Relaxed crystal structures

ScN (P63/mmc), relaxed in r2SCAN:
{"group": "P6_3/mmc", "cell": {"a": 3.153, "c": 10.598}, "sites": [["Sc", "2a", 0, 0, 0], ["Sc", "2c", "1/3", "2/3", 0.25], ["N", "4f", "1/3", "2/3", 0.622]]}

ScZr5N8 (C2/m), relaxed in r2SCAN:
{"group": "C2/m", "cell": {"a": 10.651, "b": 3.244, "c": 11.394, "beta": 105.95}, "sites": [["Sc", "2a", 0, 0, 0], ["Zr", "2c", 0, 0, 0.5], ["Zr", "4i", 0.2258, 0, 0.3614], ["Zr", "4i", 0.2267, 0, 0.8667], ["N", "4i", 0.624, 0, 0.9473], ["N", "4i", 0.6195, 0, 0.446], ["N", "4i", 0.1562, 0, 0.6693], ["N", "4i", 0.1568, 0, 0.1702]]}

ScZr11N16 (C2/m), relaxed in r2SCAN:
{"group": "C2/m", "cell": {"a": 11.396, "b": 6.488, "c": 10.628, "beta": 105.03}, "sites": [["Sc", "2a", 0, 0, 0], ["Zr", "2b", 0, 0.5, 0], ["Zr", "4f", 0.25, 0.25, 0.5], ["Zr", "4i", 0.2477, 0, 0.2238], ["Zr", "4i", 0.7494, 0, 0.2258], ["Zr", "8j", 0.5007, 0.2511, 0.7285], ["N", "4i", 0.9086, 0, 0.1578], ["N", "4i", 0.4071, 0, 0.1553], ["N", "8j", 0.1591, 0.2516, 0.6566], ["N", "4i", 0.1355, 0, 0.38], ["N", "4i", 0.6366, 0, 0.3809], ["N", "8j", 0.3859, 0.2471, 0.8779]]}

ScZr11N16 (P-4), relaxed in r2SCAN:
{"group": "P-4", "cell": {"a": 6.767, "c": 6.761}, "sites": [["Sc", "1a", 0, 0, 0], ["Zr", "1d", 0.5, 0.5, 0.5], ["Zr", "2g", 0, 0.5, 0.7472], ["Zr", "4h", 0.3704, 0.752, 0.8774], ["Zr", "4h", 0.8754, 0.2483, 0.3706], ["N", "4h", 0.0668, 0.8139, 0.6864], ["N", "4h", 0.5661, 0.3152, 0.1916], ["N", "4h", 0.3164, 0.0663, 0.944], ["N", "4h", 0.8153, 0.5647, 0.4386]]}

ScZr11N16 (Pm), relaxed in r2SCAN:
{"group": "Pm", "cell": {"a": 9.125, "b": 3.19, "c": 11.278, "beta": 89.65}, "sites": [["Sc", "1a", 0.4368, 0, 0.1145], ["Zr", "1b", 0.5683, 0.5, 0.8908], ["Zr", "1b", 0.0717, 0.5, 0.6134], ["Zr", "1a", 0.9382, 0, 0.3859], ["Zr", "1a", 0.4049, 0, 0.6052], ["Zr", "1b", 0.6023, 0.5, 0.3919], ["Zr", "1b", 0.1055, 0.5, 0.1044], ["Zr", "1a", 0.9036, 0, 0.8952], ["Zr", "1a", 0.7466, 0, 0.653], ["Zr", "1b", 0.264, 0.5, 0.3435], ["Zr", "1b", 0.7565, 0.5, 0.1514], ["Zr", "1a", 0.25, 0, 0.8501], ["N", "1a", 0.2304, 0, 0.2004], ["N", "1b", 0.7759, 0.5, 0.8001], ["N", "1b", 0.2781, 0.5, 0.7], ["N", "1a", 0.7315, 0, 0.2991], ["N", "1a", 0.1606, 0, 0.4799], ["N", "1b", 0.8482, 0.5, 0.5202], ["N", "1b", 0.3448, 0.5, 0.9778], ["N", "1a", 0.6614, 0, 0.0203], ["N", "1a", 0.4978, 0, 0.7887], ["N", "1b", 0.5112, 0.5, 0.2137], ["N", "1b", 1.0123, 0.5, 0.2877], ["N", "1a", -0.0064, 0, 0.7106], ["N", "1a", 0.4307, 0, 0.4116], ["N", "1b", 0.5768, 0.5, 0.5882], ["N", "1b", 0.0759, 0.5, 0.9106], ["N", "1a", 0.9314, 0, 0.0879]]}

Sc4Zr8N15 (C2/m), relaxed in r2SCAN:
{"group": "C2/m", "cell": {"a": 10.75, "b": 9.678, "c": 8.101, "beta": 123.08}, "sites": [["Sc", "8j", 0.0887, 0.1659, 0.3873], ["Zr", "4i", 0.59, 0, 0.382], ["Zr", "4i", 0.2221, 0, 0.8115], ["Zr", "8j", 0.2313, 0.3325, 0.8165], ["N", "2c", 0, 0, 0.5], ["N", "4h", 0, 0.3355, 0.5], ["N", "4i", 0.199, 0, 0.3143], ["N", "8j", 0.1955, 0.3361, 0.3114], ["N", "4i", 0.6285, 0, 0.8735], ["N", "8j", 0.126, 0.1681, 0.8726]]}

ScZr11N16 (Cm), relaxed in r2SCAN:
{"group": "Cm", "cell": {"a": 11.389, "b": 6.488, "c": 10.633, "beta": 104.93}, "sites": [["Sc", "2a", 0.2492, 0, 0.2292], ["Zr", "2a", 0.0043, 0, 0.0028], ["Zr", "2a", 0.499, 0, 0.0024], ["Zr", "4b", 0.25, 0.2491, 0.4973], ["Zr", "2a", 0.7513, 0, 0.7742], ["Zr", "2a", 0.7499, 0, 0.2259], ["Zr", "2a", 0.2506, 0, 0.773], ["Zr", "4b", 0.5001, 0.2498, 0.7263], ["Zr", "4b", 0.4985, 0.249, 0.273], ["N", "2a", 0.9084, 0, 0.1556], ["N", "2a", 0.092, 0, 0.8431], ["N", "2a", 0.4097, 0, 0.1576], ["N", "2a", 0.5917, 0, 0.8432], ["N", "4b", 0.159, 0.2502, 0.6565], ["N", "4b", 0.8408, 0.2471, 0.3436], ["N", "2a", 0.136, 0, 0.3819], ["N", "2a", 0.8647, 0, 0.6205], ["N", "2a", 0.636, 0, 0.3806], ["N", "2a", 0.3646, 0, 0.6201], ["N", "4b", 0.3858, 0.2503, 0.8787], ["N", "4b", 0.6112, 0.2481, 0.1188]]}

ScZr11N16 (Pm), relaxed in r2SCAN:
{"group": "Pm", "cell": {"a": 9.751, "b": 3.283, "c": 10.827, "beta": 90.33}, "sites": [["Sc", "1a", 0.0001, 0, 0], ["Zr", "1a", 0.1162, 0, 0.2576], ["Zr", "1a", 0.1571, 0, 0.7322], ["Zr", "1a", 0.4902, 0, 0.2039], ["Zr", "1a", 0.622, 0, 0.9481], ["Zr", "1a", 0.6567, 0, 0.4769], ["Zr", "1b", 0.2928, 0.5, 0.9787], ["Zr", "1b", 0.332, 0.5, 0.4477], ["Zr", "1b", 0.4584, 0.5, 0.7066], ["Zr", "1b", 0.7978, 0.5, 0.2273], ["Zr", "1b", 0.8351, 0.5, 0.7638], ["Zr", "1b", 0.9579, 0.5, 0.5027], ["N", "1a", 0.2301, 0, 0.0843], ["N", "1a", 0.3279, 0, 0.3279], ["N", "1a", 0.3714, 0, 0.8345], ["N", "1a", 0.4634, 0, 0.5689], ["N", "1a", 0.7168, 0, 0.1304], ["N", "1a", 0.8316, 0, 0.8829], ["N", "1a", 0.8675, 0, 0.3738], ["N", "1a", 0.9641, 0, 0.6394], ["N", "1b", 0.0897, 0.5, 0.871], ["N", "1b", 0.1214, 0.5, 0.3824], ["N", "1b", 0.2324, 0.5, 0.6281], ["N", "1b", 0.4907, 0.5, 0.0667], ["N", "1b", 0.5799, 0.5, 0.3354], ["N", "1b", 0.6244, 0.5, 0.8267], ["N", "1b", 0.7307, 0.5, 0.5803], ["N", "1b", 0.9915, 0.5, 0.1434]]}
